Relaxed structures: Im-3m Fe(100) on P42/mnm ZnF2(110)

5 cells of Fe(100) on 2 of ZnF2(110), with [012] along [001]; the film is strained by +3.7% and −1.9% in the plane and −1.0% along its normal. The learned potential PET-MAD placed the film on the substrate, for up to three pairs of terminations. DFT then relaxed up to 6 Å on each side of the interface, with the rest of the substrate held and the rest of the film rigid, and the same atoms of each slab alone.

The interface (F48Fe45Zn24), relaxed in r2SCAN+rVV10:
117
Lattice="6.264 0 0 0 6.6227 0 0 0 46.08" pbc="T T F"
F 0.002 6.622 7.09
F 3.134 6.622 7.09
Zn 1.568 0.003 8.227
Zn 4.7 0.003 8.227
F 1.57 2.089 8.246
F 4.702 2.089 8.246
F 1.568 4.542 8.258
F 4.7 4.542 8.258
Zn 0.004 3.315 8.461
Zn 3.136 3.315 8.461
F 0 0.009 9.662
F 3.132 0.009 9.662
F 0.001 3.308 10.426
F 3.133 3.308 10.426
Zn 0.001 -0.001 11.658
Zn 3.133 -0.001 11.658
F 1.568 1.308 11.706
F 4.7 1.308 11.706
Zn 1.567 3.31 11.739
Zn 4.699 3.31 11.739
F 1.568 5.313 11.703
F 4.7 5.313 11.703
F 0 3.311 13.005
F 3.132 3.311 13.005
F 0 0 13.704
F 3.132 0 13.704
Zn 1.566 0 15.01
Zn 4.698 0 15.01
F 1.566 2.005 15.01
F 4.698 2.005 15.01
Zn 0 3.311 15.01
Zn 3.132 3.311 15.01
F 1.566 4.617 15.01
F 4.698 4.617 15.01
F 0 0 16.316
F 3.132 0 16.316
F 0 3.311 17.016
F 3.132 3.311 17.016
Zn 0 0 18.322
Zn 3.132 0 18.322
F 1.566 1.306 18.322
F 4.698 1.306 18.322
Zn 1.566 3.311 18.322
Zn 4.698 3.311 18.322
F 1.566 5.317 18.322
F 4.698 5.317 18.322
F 0 3.311 19.628
F 3.132 3.311 19.628
F 0 0 20.327
F 3.132 0 20.327
F 1.577 2.033 21.626
F 4.693 2.032 21.613
Zn 0.002 3.322 21.607
Zn 3.136 3.323 21.596
Zn 1.53 0.017 21.676
Zn 4.738 0.017 21.667
F 1.575 4.622 21.687
F 4.695 4.621 21.682
F 3.141 0.051 22.94
F 6.263 0.03 22.963
F 3.144 3.277 23.631
F 6.263 3.271 23.616
Zn 1.58 3.282 24.847
Zn 3.142 0.01 24.893
Zn 4.7 3.33 24.864
F 1.639 5.304 25.018
F 4.679 5.343 25.037
F 1.62 1.296 25.172
F 4.566 1.353 25.276
Zn 0.04 6.524 25.798
F 0.018 3.353 26.141
F 3.131 3.397 26.297
Fe 1.252 0.567 28.024
Fe 3.794 1.968 27.96
Fe 2.642 4.573 27.994
Fe 0.08 3.281 28.095
Fe 5.149 5.973 28.053
Fe 5.707 1.317 29.416
Fe 1.974 2.607 29.427
Fe 4.467 3.94 29.434
Fe 0.732 5.25 29.419
Fe 3.209 6.599 29.371
Fe 1.345 0.632 30.828
Fe 3.838 1.948 30.833
Fe 0.09 3.281 30.836
Fe 2.598 4.617 30.832
Fe 5.088 5.937 30.826
Fe 5.724 1.295 32.255
Fe 1.968 2.623 32.26
Fe 4.473 3.946 32.258
Fe 0.713 5.275 32.255
Fe 3.218 6.596 32.254
Fe 1.341 0.637 33.666
Fe 3.847 1.961 33.666
Fe 0.088 3.286 33.666
Fe 2.594 4.61 33.666
Fe 5.099 5.935 33.666
Fe 5.726 1.299 35.079
Fe 1.967 2.624 35.079
Fe 4.473 3.948 35.079
Fe 0.714 5.273 35.079
Fe 3.22 6.597 35.079
Fe 1.341 0.637 36.492
Fe 3.847 1.961 36.492
Fe 0.088 3.286 36.492
Fe 2.594 4.61 36.492
Fe 5.099 5.935 36.492
Fe 5.726 1.299 37.905
Fe 1.967 2.624 37.905
Fe 4.473 3.948 37.905
Fe 0.714 5.273 37.905
Fe 3.22 6.597 37.905
Fe 1.341 0.637 39.318
Fe 3.847 1.961 39.318
Fe 0.088 3.286 39.318
Fe 2.594 4.61 39.318
Fe 5.099 5.935 39.318

The strained slab of Im-3m Fe(100) alone (Fe45), relaxed in r2SCAN+rVV10:
45
Lattice="6.264 0 0 0 6.6227 0 0 0 25.6" pbc="T T F"
Fe 1.33 0.811 7.19
Fe 3.836 2.136 7.19
Fe 0.077 3.46 7.19
Fe 2.583 4.785 7.19
Fe 5.089 6.11 7.19
Fe 3.209 0.149 8.529
Fe 5.715 1.474 8.529
Fe 1.957 2.798 8.529
Fe 4.462 4.123 8.529
Fe 0.704 5.447 8.529
Fe 1.33 0.811 9.968
Fe 3.836 2.136 9.968
Fe 0.077 3.46 9.968
Fe 2.583 4.785 9.968
Fe 5.089 6.11 9.968
Fe 3.209 0.149 11.388
Fe 5.715 1.474 11.388
Fe 1.957 2.798 11.388
Fe 4.462 4.123 11.388
Fe 0.704 5.447 11.388
Fe 1.33 0.812 12.8
Fe 3.836 2.136 12.8
Fe 0.077 3.461 12.8
Fe 2.583 4.785 12.8
Fe 5.089 6.11 12.8
Fe 3.209 0.149 14.213
Fe 5.715 1.474 14.213
Fe 1.957 2.798 14.213
Fe 4.462 4.123 14.213
Fe 0.704 5.447 14.213
Fe 1.33 0.812 15.626
Fe 3.836 2.136 15.626
Fe 0.077 3.461 15.626
Fe 2.583 4.785 15.626
Fe 5.089 6.11 15.626
Fe 3.209 0.149 17.038
Fe 5.715 1.474 17.038
Fe 1.957 2.798 17.038
Fe 4.462 4.123 17.038
Fe 0.704 5.447 17.038
Fe 1.33 0.812 18.451
Fe 3.836 2.136 18.451
Fe 0.077 3.461 18.451
Fe 2.583 4.785 18.451
Fe 5.089 6.11 18.451
